Relaxed point defects in HfTi2C2 (R-3m)

Each is one defect in a periodic cell, named by the atoms that it adds and removes. Nearby atoms may have rearranged, and its site needn't be the most stable one. Unless it was free, the lattice is the bulk crystal's, which may come from another functional.

One interstitial C atom (C27Hf13Ti26), relaxed in r2SCAN with the lattice free:
66
Lattice="-4.7409 -4.5619 7.608 -6.3212 1.8248 -7.608 1.5803 -6.3867 -7.608" pbc="T T T"
C -6.32 -5.477 -11.4
Ti -6.315 -7.234 -10.081
Ti -4.8 -4.594 -10.082
C -3.167 -5.485 -9.033
C -4.752 -2.732 -9.022
C -6.32 -5.477 -8.884
Hf -7.905 -6.392 -7.584
Hf -4.734 -6.391 -7.584
Hf -1.584 -6.386 -7.609
Hf -6.32 -3.646 -7.584
Hf -3.167 -3.649 -7.608
Hf -4.741 -0.906 -7.584
C 0.001 -7.301 -6.308
C -9.478 -7.313 -6.16
C -6.311 -7.299 -6.165
C -3.151 -7.293 -6.16
C -7.903 -4.572 -6.165
C -4.745 -4.558 -6.165
C -1.592 -4.571 -6.171
C -6.331 -1.824 -6.16
C -3.165 -1.822 -6.168
C -4.739 0.925 -6.171
Ti -7.883 -8.207 -5.125
Ti -4.733 -8.209 -5.107
Ti -1.518 -8.184 -5.111
Ti -9.479 -5.485 -5.107
Ti -6.32 -5.477 -5.101
Ti -3.173 -5.465 -5.125
Ti -0.003 -5.544 -5.111
Ti -7.903 -2.757 -5.125
Ti -4.747 -2.737 -5.107
Ti -1.592 -2.745 -5.112
Ti -6.376 0.035 -5.111
Ti -3.158 0.012 -5.112
Ti -6.326 -9.131 -2.477
Ti -3.176 -9.133 -2.459
Ti -7.912 -6.381 -2.472
Ti -4.741 -6.403 -2.472
Ti -1.523 -6.426 -2.473
Ti -3.152 -3.655 -2.477
Ti -9.482 -3.644 -2.477
Ti -6.307 -3.646 -2.472
Ti 0.004 -3.634 -2.459
Ti -4.725 -0.926 -2.459
Ti -1.579 -0.915 -2.484
C -4.748 -10.04 -1.42
C -6.328 -7.304 -1.416
C -3.159 -7.316 -1.414
C -7.899 -4.556 -1.416
C -4.733 -4.57 -1.416
C -1.568 -4.567 -1.425
C -9.483 -1.816 -1.425
C -6.307 -1.82 -1.414
C -3.153 -1.833 -1.42
C 0.004 -1.819 -1.42
Hf -4.746 -8.22 0.024
Hf -6.32 -5.477 0.012
Hf -3.157 -5.485 0
Hf -11.056 -2.736 -0.001
Hf -7.894 -2.734 0
Hf -4.731 -2.742 0.024
Hf -1.578 -2.745 -0.001
C -4.741 -6.397 1.44
C -3.146 -3.659 1.437
C -6.312 -3.649 1.44
Ti -4.728 -4.572 2.496
